Relaxed structures: P63/mmc MoS2(0001) on I4/mmm Ba4Sb2O(001)

10 cells of MoS2(0001) on 3 of Ba4Sb2O(001), with [1-100] along [010]; the film is strained by −0.8% and −4.5% in the plane and +1.8% along its normal. The learned potential PET-MAD placed the film on the substrate, for up to three pairs of terminations. DFT then relaxed up to 6 Å on each side of the interface, with the rest of the substrate held and the rest of the film rigid, and the same atoms of each slab alone.

The interface (36 Ba, 40 Mo, 9 O, 80 S and 18 Sb atoms), relaxed in r2SCAN+rVV10:
183
Lattice="5.2513 0 0 0 15.7538 0 0 0 64" pbc="T T F"
Ba 0 0.003 7.199
Ba 0 5.254 7.199
Ba 0 10.506 7.199
Sb 2.627 2.626 7.766
Sb 2.627 7.878 7.766
Sb 2.627 13.129 7.766
O 0.005 0.003 9.834
O 0.005 5.254 9.834
O 0.005 10.505 9.834
Ba 2.623 0 10.183
Ba 0.003 2.629 10.185
Ba 2.623 5.251 10.183
Ba 0.003 7.88 10.185
Ba 2.623 10.502 10.183
Ba 0.003 13.131 10.185
Sb 2.626 2.626 12.82
Sb 2.626 7.877 12.82
Sb 2.626 13.128 12.82
Ba 0 0 13.42
Ba 0 5.251 13.42
Ba 0 10.502 13.42
Ba 2.626 2.626 16.319
Ba 2.626 7.877 16.319
Ba 2.626 13.128 16.319
Sb 0 0 16.919
Sb 0 5.251 16.919
Sb 0 10.502 16.919
Ba 2.626 0 19.427
Ba 0 2.626 19.427
O 2.626 2.626 19.427
Ba 2.626 5.251 19.427
Ba 0 7.877 19.427
O 2.626 7.877 19.427
Ba 2.626 10.502 19.427
Ba 0 13.128 19.427
O 2.626 13.128 19.427
Sb 0 0 21.935
Sb 0 5.251 21.935
Sb 0 10.502 21.935
Ba 2.626 2.626 22.535
Ba 2.626 7.877 22.535
Ba 2.626 13.128 22.535
Ba 0 0 25.434
Ba 0 5.251 25.434
Ba 0 10.502 25.434
Sb 2.626 2.626 26.034
Sb 2.626 7.877 26.034
Sb 2.626 13.128 26.034
O 0.019 -0.001 28.2
O 5.249 5.249 28.232
O 5.247 10.502 28.231
Ba 2.647 -0.001 28.529
Ba 0.007 2.619 28.524
Ba 2.623 5.247 28.524
Ba 5.249 7.875 28.512
Ba 2.621 10.503 28.524
Ba 0.007 13.131 28.521
Sb 2.646 2.63 31.109
Sb 2.611 7.876 31.096
Sb 2.646 13.117 31.103
Ba 5.213 5.263 31.922
Ba 5.192 10.484 31.922
Ba 0.191 15.744 31.995
S 1.297 1.536 34.843
S 3.933 3.109 34.834
S 3.928 6.254 34.85
S 1.3 7.831 34.842
S 3.929 9.407 34.849
S 3.933 12.553 34.834
S 1.296 14.128 34.841
S 1.304 4.676 34.86
S 1.305 10.985 34.861
S 3.916 15.709 34.852
Mo 3.062 1.546 36.429
Mo 0.431 3.099 36.444
Mo 3.074 4.669 36.438
Mo 0.445 6.266 36.449
Mo 3.056 7.832 36.43
Mo 0.445 9.396 36.449
Mo 3.075 10.992 36.438
Mo 0.432 12.564 36.443
Mo 3.061 14.116 36.427
Mo 0.443 15.708 36.446
S 1.304 1.529 38.026
S 3.926 3.103 38.034
S 1.304 4.678 38.025
S 3.924 6.257 38.023
S 1.309 7.831 38.035
S 3.925 9.405 38.023
S 1.305 10.985 38.025
S 3.926 12.56 38.033
S 1.304 14.133 38.025
S 3.918 15.708 38.013
S 3.078 1.531 41.135
S 0.452 3.106 41.135
S 3.078 4.682 41.135
S 0.452 6.257 41.135
S 3.078 7.832 41.135
S 0.452 9.408 41.135
S 3.078 10.983 41.135
S 0.452 12.559 41.135
S 3.078 14.134 41.135
S 0.452 15.709 41.135
Mo 1.315 1.531 42.716
Mo 3.94 3.106 42.716
Mo 1.315 4.682 42.716
Mo 3.94 6.257 42.716
Mo 1.315 7.832 42.716
Mo 3.94 9.408 42.716
Mo 1.315 10.983 42.716
Mo 3.94 12.558 42.716
Mo 1.315 14.134 42.716
Mo 3.94 15.709 42.716
S 3.077 1.532 44.297
S 0.452 3.107 44.297
S 3.077 4.683 44.297
S 0.452 6.258 44.297
S 3.077 7.833 44.297
S 0.452 9.409 44.297
S 3.077 10.984 44.297
S 0.452 12.559 44.297
S 3.077 14.135 44.297
S 0.452 15.71 44.297
S 1.322 1.532 47.447
S 3.947 3.107 47.447
S 1.322 4.683 47.447
S 3.947 6.258 47.447
S 1.322 7.833 47.447
S 3.947 9.409 47.447
S 1.322 10.984 47.447
S 3.947 12.559 47.447
S 1.322 14.135 47.447
S 3.947 15.71 47.447
Mo 3.085 1.53 49.028
Mo 0.459 3.106 49.028
Mo 3.085 4.681 49.028
Mo 0.459 6.257 49.028
Mo 3.085 7.832 49.028
Mo 0.459 9.407 49.028
Mo 3.085 10.983 49.028
Mo 0.459 12.558 49.028
Mo 3.085 14.133 49.028
Mo 0.459 15.709 49.028
S 1.323 1.531 50.609
S 3.948 3.106 50.609
S 1.323 4.681 50.609
S 3.948 6.257 50.609
S 1.323 7.832 50.609
S 3.948 9.408 50.609
S 1.323 10.983 50.609
S 3.948 12.558 50.609
S 1.323 14.134 50.609
S 3.948 15.709 50.609
S 3.123 1.53 53.649
S 0.497 3.106 53.649
S 3.123 4.681 53.649
S 0.497 6.256 53.649
S 3.123 7.832 53.649
S 0.497 9.407 53.649
S 3.123 10.983 53.649
S 0.497 12.558 53.649
S 3.123 14.133 53.649
S 0.497 15.709 53.649
Mo 1.358 1.528 55.23
Mo 3.983 3.104 55.23
Mo 1.358 4.679 55.23
Mo 3.983 6.255 55.23
Mo 1.358 7.83 55.23
Mo 3.983 9.405 55.23
Mo 1.358 10.981 55.23
Mo 3.983 12.556 55.23
Mo 1.358 14.131 55.23
Mo 3.983 15.707 55.23
S 3.121 1.53 56.812
S 0.495 3.106 56.812
S 3.121 4.681 56.812
S 0.495 6.256 56.812
S 3.121 7.832 56.812
S 0.495 9.407 56.812
S 3.121 10.982 56.812
S 0.495 12.558 56.812
S 3.121 14.133 56.812
S 0.495 15.709 56.812

The strained slab of P63/mmc MoS2(0001) alone (40 Mo and 80 S atoms), relaxed in r2SCAN+rVV10:
120
Lattice="5.2513 0 0 0 15.7538 0 0 0 35.84" pbc="T T F"
S 1.312 1.528 6.983
S 3.938 3.104 6.983
S 1.312 4.68 6.983
S 3.938 6.255 6.982
S 1.312 7.829 6.983
S 3.938 9.405 6.982
S 1.312 10.98 6.983
S 3.938 12.555 6.983
S 1.313 14.131 6.982
S 3.939 15.707 6.983
Mo 3.073 1.527 8.564
Mo 0.447 3.103 8.564
Mo 3.073 4.678 8.564
Mo 0.448 6.253 8.564
Mo 3.074 7.829 8.564
Mo 0.448 9.404 8.565
Mo 3.073 10.979 8.565
Mo 0.448 12.555 8.564
Mo 3.073 14.13 8.565
Mo 0.447 15.706 8.565
S 1.309 1.53 10.145
S 3.934 3.106 10.144
S 1.308 4.68 10.145
S 3.934 6.256 10.144
S 1.309 7.831 10.144
S 3.934 9.407 10.145
S 1.308 10.982 10.145
S 3.935 12.557 10.144
S 1.309 14.133 10.145
S 3.934 15.709 10.145
S 3.12 1.528 13.18
S 0.494 3.103 13.18
S 3.12 4.679 13.18
S 0.494 6.254 13.18
S 3.12 7.83 13.18
S 0.494 9.405 13.18
S 3.12 10.98 13.18
S 0.494 12.556 13.18
S 3.12 14.131 13.18
S 0.494 15.707 13.18
Mo 1.357 1.528 14.761
Mo 3.982 3.103 14.761
Mo 1.357 4.679 14.761
Mo 3.982 6.254 14.761
Mo 1.357 7.829 14.761
Mo 3.982 9.405 14.761
Mo 1.357 10.98 14.761
Mo 3.982 12.555 14.761
Mo 1.357 14.131 14.761
Mo 3.982 15.706 14.761
S 3.119 1.529 16.343
S 0.494 3.104 16.343
S 3.119 4.68 16.343
S 0.494 6.255 16.343
S 3.119 7.83 16.343
S 0.494 9.406 16.343
S 3.119 10.981 16.343
S 0.494 12.557 16.343
S 3.119 14.132 16.343
S 0.494 15.707 16.343
S 1.364 1.529 19.493
S 3.989 3.104 19.493
S 1.364 4.68 19.493
S 3.989 6.255 19.493
S 1.364 7.83 19.493
S 3.989 9.406 19.493
S 1.364 10.981 19.493
S 3.989 12.556 19.493
S 1.364 14.132 19.493
S 3.989 15.707 19.493
Mo 3.127 1.528 21.073
Mo 0.501 3.103 21.073
Mo 3.127 4.678 21.073
Mo 0.501 6.254 21.073
Mo 3.127 7.829 21.073
Mo 0.501 9.405 21.073
Mo 3.127 10.98 21.073
Mo 0.501 12.555 21.073
Mo 3.127 14.131 21.073
Mo 0.501 15.706 21.073
S 1.365 1.528 22.654
S 3.99 3.103 22.654
S 1.365 4.679 22.654
S 3.99 6.254 22.654
S 1.365 7.829 22.654
S 3.99 9.405 22.654
S 1.365 10.98 22.654
S 3.99 12.555 22.654
S 1.365 14.131 22.654
S 3.99 15.706 22.654
S 3.165 1.527 25.695
S 0.539 3.103 25.695
S 3.165 4.678 25.695
S 0.539 6.253 25.695
S 3.165 7.829 25.695
S 0.539 9.404 25.695
S 3.165 10.98 25.695
S 0.539 12.555 25.695
S 3.165 14.13 25.695
S 0.539 15.706 25.695
Mo 1.4 1.525 27.276
Mo 4.026 3.101 27.276
Mo 1.4 4.676 27.276
Mo 4.026 6.252 27.276
Mo 1.4 7.827 27.276
Mo 4.026 9.402 27.276
Mo 1.4 10.978 27.276
Mo 4.026 12.553 27.276
Mo 1.4 14.129 27.276
Mo 4.026 15.704 27.276
S 3.163 1.527 28.858
S 0.537 3.103 28.858
S 3.163 4.678 28.858
S 0.537 6.253 28.858
S 3.163 7.829 28.858
S 0.537 9.404 28.858
S 3.163 10.98 28.858
S 0.537 12.555 28.858
S 3.163 14.13 28.858
S 0.537 15.706 28.858
